Relaxed structures from a DFT study of CO adsorbed on Co(0001)

They can include metastable forms and reference structures, such as a clean host or a free molecule. Learned potentials proposed many of the starting structures, and made any amorphous part.

A slab (CCo64O, net moment 103.1 μB), relaxed in rev-vdW-DF2 with the first 32 atoms held:
66
Lattice="9.913 0 0 -4.9565 8.5849 0 0 0 22.5" pbc="T T F"
Co 0 1.431 6
Co 2.478 1.431 6
Co 4.957 1.431 6
Co 7.435 1.431 6
Co -1.239 3.577 6
Co 1.239 3.577 6
Co 3.717 3.577 6
Co 6.196 3.577 6
Co -2.478 5.723 6
Co 0 5.723 6
Co 2.478 5.723 6
Co 4.957 5.723 6
Co -3.717 7.87 6
Co -1.239 7.87 6
Co 1.239 7.87 6
Co 3.717 7.87 6
Co 1.239 0.715 8.001
Co 3.717 0.715 8.001
Co 6.196 0.715 8.001
Co 8.674 0.715 8.001
Co 0 2.862 8.001
Co 2.478 2.862 8.001
Co 4.957 2.862 8.001
Co 7.435 2.862 8.001
Co -1.239 5.008 8.001
Co 1.239 5.008 8.001
Co 3.717 5.008 8.001
Co 6.196 5.008 8.001
Co -2.478 7.154 8.001
Co 0 7.154 8.001
Co 2.478 7.154 8.001
Co 4.957 7.154 8.001
Co 0.009 1.426 10.04
Co 2.489 1.426 10.038
Co 4.961 1.425 10.038
Co 7.442 1.426 10.04
Co -1.231 3.573 10.039
Co 1.248 3.576 10.038
Co 6.202 3.576 10.039
Co -2.472 5.718 10.044
Co 0.007 5.719 10.045
Co 2.483 5.716 10.037
Co 4.965 5.715 10.038
Co -3.709 7.864 10.04
Co -1.232 7.865 10.044
Co 1.246 7.864 10.039
Co 3.726 7.864 10.04
Co 3.724 3.573 10.062
Co 1.246 0.714 11.976
Co 3.723 0.698 11.981
Co 6.201 0.714 11.976
Co 8.68 0.711 11.979
Co 2.47 2.848 12.037
Co 4.975 2.849 12.037
Co 0.009 2.858 11.976
Co 7.438 2.857 11.976
Co -1.234 5 11.984
Co 1.234 5.011 11.982
Co 3.723 5.018 12.039
Co 6.212 5.01 11.982
Co 2.486 7.146 11.976
Co 4.959 7.146 11.977
Co -2.477 7.153 11.984
Co 0.009 7.152 11.984
C 3.726 3.572 13.372
O 3.724 3.567 14.562

A slab (CCo64O, net moment 103.2 μB), relaxed in rev-vdW-DF2 with the first 32 atoms held:
66
Lattice="9.913 0 0 -4.9565 8.5849 0 0 0 22.5" pbc="T T F"
Co 0 1.431 6
Co 2.478 1.431 6
Co 4.957 1.431 6
Co 7.435 1.431 6
Co -1.239 3.577 6
Co 1.239 3.577 6
Co 3.717 3.577 6
Co 6.196 3.577 6
Co -2.478 5.723 6
Co 0 5.723 6
Co 2.478 5.723 6
Co 4.957 5.723 6
Co -3.717 7.87 6
Co -1.239 7.87 6
Co 1.239 7.87 6
Co 3.717 7.87 6
Co 1.239 0.715 8.001
Co 3.717 0.715 8.001
Co 6.196 0.715 8.001
Co 8.674 0.715 8.001
Co 0 2.862 8.001
Co 2.478 2.862 8.001
Co 4.957 2.862 8.001
Co 7.435 2.862 8.001
Co -1.239 5.008 8.001
Co 1.239 5.008 8.001
Co 3.717 5.008 8.001
Co 6.196 5.008 8.001
Co -2.478 7.154 8.001
Co 0 7.154 8.001
Co 2.478 7.154 8.001
Co 4.957 7.154 8.001
Co 0.008 1.427 10.035
Co 2.484 1.425 10.042
Co 4.964 1.427 10.041
Co 7.443 1.424 10.043
Co -1.231 3.573 10.037
Co 1.247 3.573 10.038
Co 3.725 3.575 10.042
Co 6.203 3.574 10.042
Co -2.469 5.718 10.034
Co 0.008 5.718 10.037
Co 2.486 5.718 10.035
Co 4.964 5.728 10.04
Co -3.718 7.86 10.04
Co -1.233 7.865 10.042
Co 1.249 7.865 10.043
Co 3.733 7.861 10.04
Co 1.249 0.72 11.976
Co 3.724 0.714 11.983
Co 6.199 0.714 11.984
Co 8.673 0.72 11.976
Co 0.005 2.859 11.976
Co 2.481 2.86 11.98
Co 4.962 2.857 11.983
Co 7.442 2.86 11.98
Co -1.233 5.004 11.976
Co 1.243 5.005 11.976
Co 3.719 4.997 11.976
Co 6.206 4.996 11.976
Co 0.005 7.149 11.98
Co -2.463 7.152 11.976
Co 2.474 7.152 11.976
Co 4.962 7.151 12.083
C 4.98 7.137 13.824
O 4.991 7.129 14.983

A slab (CCo64O, net moment 103.2 μB), relaxed in rev-vdW-DF2 with the first 32 atoms held:
66
Lattice="9.913 0 0 -4.9565 8.5849 0 0 0 22.5" pbc="T T F"
Co 0 1.431 6
Co 2.478 1.431 6
Co 4.957 1.431 6
Co 7.435 1.431 6
Co -1.239 3.577 6
Co 1.239 3.577 6
Co 3.717 3.577 6
Co 6.196 3.577 6
Co -2.478 5.723 6
Co 0 5.723 6
Co 2.478 5.723 6
Co 4.957 5.723 6
Co -3.717 7.87 6
Co -1.239 7.87 6
Co 1.239 7.87 6
Co 3.717 7.87 6
Co 1.239 0.715 8.001
Co 3.717 0.715 8.001
Co 6.196 0.715 8.001
Co 8.674 0.715 8.001
Co 0 2.862 8.001
Co 2.478 2.862 8.001
Co 4.957 2.862 8.001
Co 7.435 2.862 8.001
Co -1.239 5.008 8.001
Co 1.239 5.008 8.001
Co 3.717 5.008 8.001
Co 6.196 5.008 8.001
Co -2.478 7.154 8.001
Co 0 7.154 8.001
Co 2.478 7.154 8.001
Co 4.957 7.154 8.001
Co 0.007 1.43 10.037
Co 2.486 1.426 10.032
Co 4.964 1.426 10.038
Co 7.441 1.426 10.033
Co -1.231 3.575 10.05
Co 1.244 3.574 10.05
Co 3.726 3.572 10.032
Co 6.202 3.572 10.032
Co -2.47 5.718 10.037
Co 0.006 5.716 10.05
Co 2.483 5.717 10.038
Co 4.963 5.721 10.041
Co -3.712 7.865 10.041
Co -1.232 7.866 10.032
Co 1.246 7.867 10.033
Co 3.724 7.866 10.04
Co 1.244 0.716 11.976
Co 3.72 0.712 11.973
Co 6.201 0.712 11.973
Co 8.678 0.717 11.976
Co 0.003 2.853 12.037
Co 2.493 2.853 11.971
Co 4.96 2.86 11.973
Co 7.427 2.853 11.972
Co -1.237 5.006 12.04
Co 1.248 5.009 12.036
Co 3.719 5.003 11.976
Co 6.203 5.004 11.977
Co -2.471 7.149 11.977
Co 0.003 7.165 11.972
Co 2.479 7.15 11.976
Co 4.96 7.152 11.982
C -0.009 4.295 13.399
O 0.014 4.288 14.585

A slab (CCo64O, net moment 103 μB), relaxed in rev-vdW-DF2 with the first 32 atoms held:
66
Lattice="9.913 0 0 -4.9565 8.5849 0 0 0 22.5" pbc="T T F"
Co 0 1.431 6
Co 2.478 1.431 6
Co 4.957 1.431 6
Co 7.435 1.431 6
Co -1.239 3.577 6
Co 1.239 3.577 6
Co 3.717 3.577 6
Co 6.196 3.577 6
Co -2.478 5.723 6
Co 0 5.723 6
Co 2.478 5.723 6
Co 4.957 5.723 6
Co -3.717 7.87 6
Co -1.239 7.87 6
Co 1.239 7.87 6
Co 3.717 7.87 6
Co 1.239 0.715 8.001
Co 3.717 0.715 8.001
Co 6.196 0.715 8.001
Co 8.674 0.715 8.001
Co 0 2.862 8.001
Co 2.478 2.862 8.001
Co 4.957 2.862 8.001
Co 7.435 2.862 8.001
Co -1.239 5.008 8.001
Co 1.239 5.008 8.001
Co 3.717 5.008 8.001
Co 6.196 5.008 8.001
Co -2.478 7.154 8.001
Co 0 7.154 8.001
Co 2.478 7.154 8.001
Co 4.957 7.154 8.001
Co 0.007 1.427 10.037
Co 2.487 1.426 10.037
Co 4.968 1.427 10.035
Co 7.439 1.426 10.035
Co -1.232 3.576 10.035
Co 1.247 3.574 10.036
Co 3.726 3.576 10.034
Co -2.469 5.715 10.036
Co 0.007 5.719 10.041
Co 2.486 5.719 10.042
Co 4.962 5.716 10.035
Co -3.709 7.864 10.037
Co -1.231 7.865 10.036
Co 1.246 7.866 10.041
Co 3.725 7.864 10.036
Co 6.203 3.573 10.058
Co 1.245 0.712 11.975
Co 3.725 0.716 11.973
Co 6.202 0.7 11.978
Co 8.678 0.716 11.972
Co 0.002 2.857 11.973
Co 2.487 2.859 11.972
Co 4.949 2.85 12.032
Co 7.452 2.852 12.034
Co -1.223 5.011 11.978
Co 1.245 5 11.981
Co 3.712 5.011 11.978
Co 6.202 5.019 12.035
Co -2.475 7.148 11.973
Co 4.964 7.148 11.972
Co 0.001 7.153 11.981
Co 2.488 7.153 11.981
C 6.205 3.577 13.371
O 6.195 3.564 14.56
